Relaxed structures: amorphous Ba0.8Be0.2O1 on 4H-SiC

The learned potential PET-MAD made the insulator by melting and quenching. DFT then relaxed each cell, the stacks only partly.

A periodic stack with two interfaces, and hydrogen caps where the channel is cut (Ba36Be9C120H24O57Si120), relaxed in r2SCAN:
366
Lattice="9.2284 5.328 0 -9.2284 5.328 0 0 0 59.1152" pbc="T T T"
Si 6.113 5.374 0.025
Si -1.505 7.963 -0.003
Si 4.628 7.971 0.012
Si -1.587 2.644 0.066
Si -3.068 5.322 0.53
C 1.528 9.772 0.538
C -0.029 1.763 0.603
C 3.079 1.795 0.576
C -4.633 4.435 0.647
C 1.505 4.432 0.585
C 4.615 4.423 0.616
C 7.657 4.428 0.585
C 3.067 7.085 0.553
C -1.514 4.435 0.654
C -3.061 7.108 0.669
C 0.005 7.098 0.66
C 6.13 7.112 0.721
Si -0.004 1.765 2.49
Si 3.07 1.786 2.476
Si -7.698 4.445 2.463
Si 1.534 4.442 2.478
Si 4.608 4.435 2.495
Si 7.69 4.439 2.485
Si 0.01 7.104 2.514
Si 3.074 7.093 2.473
Si -4.632 4.431 2.565
Si -1.516 4.434 2.57
Si -3.074 7.121 2.571
Si 6.147 7.096 2.551
C -1.538 0.888 3.142
C 1.538 0.888 3.142
C -6.152 3.552 3.142
C -3.076 3.552 3.142
C 0 3.552 3.142
C 3.076 3.552 3.142
C 6.152 3.552 3.142
C -4.614 6.216 3.142
C -1.538 6.216 3.142
C 1.538 6.216 3.142
C 4.614 6.216 3.142
C 0 8.88 3.142
Si -1.538 0.888 5.036
Si 1.538 0.888 5.036
Si -6.152 3.552 5.036
Si -3.076 3.552 5.036
Si 0 3.552 5.036
Si 3.076 3.552 5.036
Si 6.152 3.552 5.036
Si -4.614 6.216 5.036
Si -1.538 6.216 5.036
Si 1.538 6.216 5.036
Si 4.614 6.216 5.036
Si 0 8.88 5.036
C -3.076 1.776 5.666
C 0 1.776 5.666
C 3.076 1.776 5.666
C -7.69 4.44 5.666
C -4.614 4.44 5.666
C -1.538 4.44 5.666
C 1.538 4.44 5.666
C 4.614 4.44 5.666
C 7.69 4.44 5.666
C -3.076 7.104 5.666
C 0 7.104 5.666
C 3.076 7.104 5.666
Si -3.076 1.776 7.554
Si 0 1.776 7.554
Si 3.076 1.776 7.554
Si -7.69 4.44 7.554
Si -4.614 4.44 7.554
Si -1.538 4.44 7.554
Si 1.538 4.44 7.554
Si 4.614 4.44 7.554
Si 7.69 4.44 7.554
Si -3.076 7.104 7.554
Si 0 7.104 7.554
Si 3.076 7.104 7.554
C 0 0 8.178
C -4.614 2.664 8.178
C -1.538 2.664 8.178
C 1.538 2.664 8.178
C 4.614 2.664 8.178
C -6.152 5.328 8.178
C -3.076 5.328 8.178
C 0 5.328 8.178
C 3.076 5.328 8.178
C 6.152 5.328 8.178
C -1.538 7.992 8.178
C 1.538 7.992 8.178
Si 0 0 10.071
Si -4.614 2.664 10.071
Si -1.538 2.664 10.071
Si 1.538 2.664 10.071
Si 4.614 2.664 10.071
Si -6.152 5.328 10.071
Si -3.076 5.328 10.071
Si 0 5.328 10.071
Si 3.076 5.328 10.071
Si 6.152 5.328 10.071
Si -1.538 7.992 10.071
Si 1.538 7.992 10.071
C -3.076 1.776 10.702
C 0 1.776 10.702
C 3.076 1.776 10.702
C -7.69 4.44 10.702
C -4.614 4.44 10.702
C -1.538 4.44 10.702
C 1.538 4.44 10.702
C 4.614 4.44 10.702
C 7.69 4.44 10.702
C -3.076 7.104 10.702
C 0 7.104 10.702
C 3.076 7.104 10.702
H -3.076 1.776 11.772
H 0 1.776 11.772
H 3.076 1.776 11.772
H -7.69 4.44 11.772
H -4.614 4.44 11.772
H -1.538 4.44 11.772
H 1.538 4.44 11.772
H 4.614 4.44 11.772
H 7.69 4.44 11.772
H -3.076 7.104 11.772
H 0 7.104 11.772
H 3.076 7.104 11.772
H -3.076 1.776 15.632
H 0 1.776 15.632
H 3.076 1.776 15.632
H -7.69 4.44 15.632
H -4.614 4.44 15.632
H -1.538 4.44 15.632
H 1.538 4.44 15.632
H 4.614 4.44 15.632
H 7.69 4.44 15.632
H -3.076 7.104 15.632
H 0 7.104 15.632
H 3.076 7.104 15.632
C -3.076 1.776 16.702
C 0 1.776 16.702
C 3.076 1.776 16.702
C -7.69 4.44 16.702
C -4.614 4.44 16.702
C -1.538 4.44 16.702
C 1.538 4.44 16.702
C 4.614 4.44 16.702
C 7.69 4.44 16.702
C -3.076 7.104 16.702
C 0 7.104 16.702
C 3.076 7.104 16.702
Si 0 0 17.333
Si -4.614 2.664 17.333
Si -1.538 2.664 17.333
Si 1.538 2.664 17.333
Si 4.614 2.664 17.333
Si -6.152 5.328 17.333
Si -3.076 5.328 17.333
Si 0 5.328 17.333
Si 3.076 5.328 17.333
Si 6.152 5.328 17.333
Si -1.538 7.992 17.333
Si 1.538 7.992 17.333
C 0 0 19.227
C -4.614 2.664 19.227
C -1.538 2.664 19.227
C 1.538 2.664 19.227
C 4.614 2.664 19.227
C -6.152 5.328 19.227
C -3.076 5.328 19.227
C 0 5.328 19.227
C 3.076 5.328 19.227
C 6.152 5.328 19.227
C -1.538 7.992 19.227
C 1.538 7.992 19.227
Si -3.076 1.776 19.85
Si 0 1.776 19.85
Si 3.076 1.776 19.85
Si -7.69 4.44 19.85
Si -4.614 4.44 19.85
Si -1.538 4.44 19.85
Si 1.538 4.44 19.85
Si 4.614 4.44 19.85
Si 7.69 4.44 19.85
Si -3.076 7.104 19.85
Si 0 7.104 19.85
Si 3.076 7.104 19.85
C -3.076 1.776 21.738
C 0 1.776 21.738
C 3.076 1.776 21.738
C -7.69 4.44 21.738
C -4.614 4.44 21.738
C -1.538 4.44 21.738
C 1.538 4.44 21.738
C 4.614 4.44 21.738
C 7.69 4.44 21.738
C -3.076 7.104 21.738
C 0 7.104 21.738
C 3.076 7.104 21.738
Si -1.538 0.888 22.369
Si 1.538 0.888 22.369
Si -6.152 3.552 22.369
Si -3.076 3.552 22.369
Si 0 3.552 22.369
Si 3.076 3.552 22.369
Si 6.152 3.552 22.369
Si -4.614 6.216 22.369
Si -1.538 6.216 22.369
Si 1.538 6.216 22.369
Si 4.614 6.216 22.369
Si 0 8.88 22.369
C -1.538 0.888 24.262
C 1.538 0.888 24.262
C -6.152 3.552 24.262
C -3.076 3.552 24.262
C 0 3.552 24.262
C 3.076 3.552 24.262
C 6.152 3.552 24.262
C -4.614 6.216 24.262
C -1.538 6.216 24.262
C 1.538 6.216 24.262
C 4.614 6.216 24.262
C 0 8.88 24.262
Si -4.61 4.456 24.846
Si 3.062 7.101 24.82
Si 6.167 7.093 24.845
Si 0.004 1.775 24.946
Si 3.065 1.778 24.929
Si -7.694 4.446 24.924
Si -1.518 4.439 24.924
Si 1.54 4.428 24.906
Si 4.612 4.432 24.876
Si 7.692 4.441 24.899
Si -3.081 7.092 24.9
Si -0.01 7.119 24.908
C 4.606 4.442 26.732
C 3.058 7.11 26.708
C 3.058 1.776 26.833
C -7.672 4.449 26.821
C -4.586 4.448 26.758
C -1.485 4.427 26.828
C 1.551 4.439 26.782
C 7.684 4.455 26.762
C -3.111 7.062 26.772
C 6.157 7.088 26.773
C -0.021 7.15 26.801
C -0.008 1.758 26.857
Si 4.61 7.99 26.901
Si 4.594 2.677 27.395
Si 3.091 5.333 27.354
Si 6.131 5.296 27.39
Si 0.055 5.377 27.415
Si -1.624 8.017 27.378
Si 1.543 8.019 27.425
Si -1.54 2.641 27.495
Si 1.518 2.671 27.53
Si -6.126 5.327 27.471
Si -3.017 5.288 27.466
Si -0.003 10.62 27.513
O 4.659 2.888 29.018
O 6.037 5.216 29.013
O 0.291 5.579 29.031
O 3.046 5.587 28.962
O 1.713 7.835 29.048
O -1.961 8.127 28.97
O -1.75 2.517 29.105
O -2.959 5.083 29.074
O -5.891 5.223 29.059
O -0.001 10.465 29.125
O 1.487 2.729 29.159
Be 6.005 3.687 29.597
Be 1.732 6.272 29.596
Ba -4.644 2.807 30.049
Ba -0.773 4.121 30.737
Ba -0.311 7.908 30.717
Ba 3.013 3.913 30.828
Ba -3.991 6.43 30.798
Ba -7.438 5.855 30.936
Ba 7.534 5.94 30.954
O 6.04 3.653 31.206
O 1.718 6.154 31.199
O -5.331 4.426 31.893
O 5.515 7.014 32.318
O 0.582 9.461 32.352
O 0.045 2.403 32.56
O -2.916 5.209 32.922
Ba 2.628 7.728 33.048
O 2.764 2.353 33.099
Be -4.39 4.619 33.092
Ba 5.172 4.816 33.43
Be 1.255 2.48 33.539
Ba -2.215 3.092 34.352
O -4.918 4.285 34.52
Ba -1.813 7.077 34.517
Ba 0.254 10.221 34.562
O 0.978 2.459 35.107
O 7.096 4.333 35.099
O 3.68 5.787 35.25
O 0.744 7.625 35.221
Ba -5.735 6.562 35.35
Ba 1.323 5.146 35.844
O -1.358 5.139 36.158
Ba 3.495 8.054 36.376
O -2.776 2.054 36.804
O -7.526 5.114 37.035
Ba 5.672 5.068 37.017
O -3.242 6.964 36.956
Ba -0.215 1.756 37.191
Be -2.083 5.943 37.225
Ba -0.106 8.274 37.736
O 1.866 6.294 38.257
O -1.556 5.932 38.738
Ba -3.035 3.577 38.808
O 7.413 4.49 38.987
O 3.742 8.167 38.98
Be 2.403 7.428 39.193
Ba -7.002 5.242 39.419
Ba -3.378 7.435 39.458
O 0.224 2.49 39.554
Ba 0.47 5.066 39.891
O 1.465 8.088 40.225
O -4.706 5.491 40.372
Ba -1.262 0.781 40.771
O -3.035 2.307 41.053
Ba -5.139 3.259 41.509
Ba -1.804 5.326 50.262
Ba 4.55 3.171 50.532
O -3.913 6.285 50.91
O -0.955 7.054 51.422
O 2.455 3.89 51.656
Ba 0.702 2.189 52.135
O -1.151 3.935 52.456
O 4.782 3.638 52.932
Be 3.325 4.214 52.938
Ba 0.572 5.987 53.098
Ba -2.908 6.993 53.187
Ba -3.409 3.083 53.279
O 2.706 4.934 54.144
O 1.038 1.536 54.346
O -4.038 5.095 54.433
O -0.118 7.311 55.176
O -2.957 1.915 55.323
Ba -0.33 3.225 55.741
Ba 3.205 2.912 55.756
Ba -7.671 4.793 55.755
Ba 7.128 4.288 55.908
Ba 3.193 6.799 55.867
Ba -3.451 5.223 56.707
Be -0.097 7.085 56.761
Be -3.072 1.892 56.902
O 1.413 2.594 57.436
O 3.089 5.069 57.439
O -5.952 5.34 57.438
O 9.044 5.302 57.388
O -0.168 5.492 57.415
O 1.326 7.838 57.423
O -4.425 2.709 57.498
O 6.052 5.687 57.534
O -1.426 7.793 57.493
O -4.277 7.889 57.458
O -1.847 2.747 57.578
Si 1.499 2.654 59.045
Si 3.067 5.257 59.044
Si 9.176 5.326 59.01
Si -6.157 5.361 59.049
Si -0.001 5.364 59.043
Si -4.577 7.99 59.052
Si 1.505 7.969 59.053
